Relaxed surfaces of Sb2Se3 (Pnma)

Miller indices refer to the conventional cell with roughly a = 11.8 Å, b = 4.0 Å, c = 11.7 Å. A slab's termination, or an adsorbate's site, needn't be the most stable one. Unless it was free, the lattice is the bulk crystal's, which may come from another functional.

A (100) slab (8 Sb and 12 Se atoms), relaxed in r2SCAN+rVV10:
20
Lattice="3.9891 0 0 0 11.6048 0 0 0 25.3412" pbc="T T F"
Se 2.992 7.99 7.124
Se 0.997 11.011 7.947
Sb 0.997 6.298 7.984
Se 2.992 4.233 9.097
Sb 2.992 9.789 9.2
Sb 0.997 2.029 10.065
Se 0.997 7.262 10.361
Se 2.992 0.573 11.166
Sb 2.992 5.337 11.442
Se 0.997 3.503 12.252
Se 2.992 9.305 13.089
Sb 0.997 11.139 13.899
Se 0.997 6.375 14.175
Se 2.992 1.46 14.981
Sb 2.992 7.831 15.276
Sb 0.997 3.987 16.141
Se 0.997 10.035 16.244
Sb 2.992 0.495 17.357
Se 2.992 5.209 17.394
Se 0.997 2.188 18.217

A (301) slab (24 Sb and 36 Se atoms), relaxed in r2SCAN+rVV10:
60
Lattice="3.9891 0 0 0 36.829 0 0 0 28.1311" pbc="T T F"
Se 2.992 5.642 7.517
Se 0.997 2.273 7.966
Se 2.992 28.462 8.429
Sb 0.997 26.508 8.656
Sb 0.997 7.113 8.826
Se 2.992 24.325 9.022
Sb 2.992 3.539 9.142
Sb 0.997 21.693 9.262
Se 2.992 19.996 9.672
Se 0.997 31.011 10.302
Se 2.992 8.732 10.425
Se 0.997 5.515 10.821
Se 0.997 13.579 10.896
Se 2.992 16.739 10.91
Sb 2.992 29.339 10.941
Se 0.997 26.704 11.221
Sb 2.992 24.511 11.596
Se 0.997 22.504 11.74
Sb 0.997 10.675 12.1
Sb 0.997 18.164 12.269
Sb 2.992 7.059 12.404
Sb 2.992 14.555 12.408
Se 2.992 2.631 12.527
Sb 0.997 0.704 12.625
Se 2.992 35.259 12.947
Sb 0.997 32.666 12.977
Se 2.992 11.56 13.636
Se 0.997 8.504 13.715
Se 2.992 31.041 13.673
Se 2.992 19.639 13.961
Se 0.997 16.404 14.17
Se 2.992 27.539 14.417
Se 0.997 5.002 14.458
Se 0.997 24.482 14.495
Se 0.997 0.784 15.184
Sb 2.992 3.376 15.154
Sb 2.992 35.338 15.506
Se 0.997 33.412 15.604
Sb 0.997 21.488 15.723
Sb 0.997 28.984 15.727
Sb 2.992 17.879 15.862
Sb 2.992 25.368 16.032
Se 2.992 13.539 16.391
Sb 0.997 11.531 16.536
Se 2.992 9.339 16.91
Sb 0.997 6.704 17.19
Se 0.997 19.303 17.221
Se 2.992 22.463 17.235
Se 2.992 30.527 17.311
Se 0.997 27.311 17.706
Se 2.992 5.032 17.829
Se 0.997 16.047 18.46
Sb 2.992 14.35 18.869
Sb 0.997 32.504 18.989
Se 0.997 11.717 19.109
Sb 2.992 28.929 19.305
Sb 2.992 9.535 19.475
Se 0.997 7.581 19.702
Se 2.992 33.77 20.165
Se 0.997 30.4 20.614

A (201) slab (16 Sb and 24 Se atoms), relaxed in r2SCAN+rVV10:
40
Lattice="3.9891 0 0 0 26.1345 0 0 0 24.7095" pbc="T T F"
Se 2.992 22.837 7.486
Sb 0.997 9.044 8.028
Se 2.992 7.298 8.116
Se 2.992 11.673 8.246
Sb 0.997 13.884 8.288
Se 2.992 15.847 8.417
Se 0.997 0.905 8.609
Se 2.992 3.965 9.049
Sb 2.992 20.848 8.986
Sb 0.997 24.184 9.317
Sb 2.992 1.599 10.31
Sb 0.997 5.18 10.565
Se 0.997 9.401 10.609
Se 0.997 21.642 10.629
Se 0.997 18.05 10.669
Sb 2.992 11.402 10.825
Se 0.997 13.621 10.846
Sb 2.992 16.316 11.035
Se 2.992 24.673 11.104
Se 0.997 3.169 12.209
Se 2.992 6.398 12.5
Se 0.997 11.029 13.605
Sb 0.997 19.386 13.674
Se 2.992 22.081 13.863
Sb 0.997 24.3 13.884
Se 2.992 17.652 14.04
Se 2.992 0.166 14.1
Sb 2.992 4.387 14.144
Se 2.992 14.06 14.081
Sb 0.997 7.969 14.399
Sb 2.992 11.518 15.393
Se 0.997 5.602 15.661
Sb 0.997 14.854 15.724
Se 2.992 8.663 16.1
Se 0.997 19.855 16.292
Sb 2.992 21.818 16.422
Se 0.997 24.029 16.463
Se 0.997 2.27 16.594
Sb 2.992 0.523 16.681
Se 0.997 12.865 17.223

A (101) slab (16 Sb and 24 Se atoms), relaxed in r2SCAN+rVV10:
40
Lattice="3.9891 0 0 0 16.7032 0 0 0 32.2035" pbc="T T F"
Se 0.997 12.972 7.489
Se 2.992 16.107 8.66
Se 2.992 2.961 9.039
Sb 2.992 13.497 9.132
Sb 0.997 4.66 9.453
Se 2.992 7.113 10.413
Sb 0.997 0.199 10.454
Sb 0.997 9.229 11.044
Se 0.997 14.546 11.525
Se 2.992 11.058 11.782
Se 0.997 4.275 12.037
Se 2.992 0.875 12.637
Sb 2.992 6.132 12.812
Se 0.997 8.251 13.433
Sb 2.992 15.156 13.573
Sb 2.992 10.651 14.43
Se 0.997 12.422 14.576
Sb 0.997 1.758 14.986
Se 0.997 4.958 15.422
Se 0.997 15.861 15.442
Se 2.992 1.949 16.781
Se 2.992 7.75 16.761
Sb 2.992 5.149 17.217
Se 2.992 11.188 17.627
Sb 0.997 12.959 17.773
Sb 0.997 8.454 18.631
Se 2.992 15.359 18.77
Sb 0.997 0.775 19.391
Se 0.997 6.032 19.567
Se 2.992 2.632 20.167
Se 0.997 12.552 20.421
Se 2.992 9.064 20.679
Sb 2.992 14.381 21.159
Sb 2.992 6.708 21.749
Se 0.997 16.498 21.79
Sb 2.992 2.247 22.75
Sb 0.997 10.114 23.072
Se 0.997 3.946 23.165
Se 0.997 7.504 23.543
Se 2.992 10.638 24.715
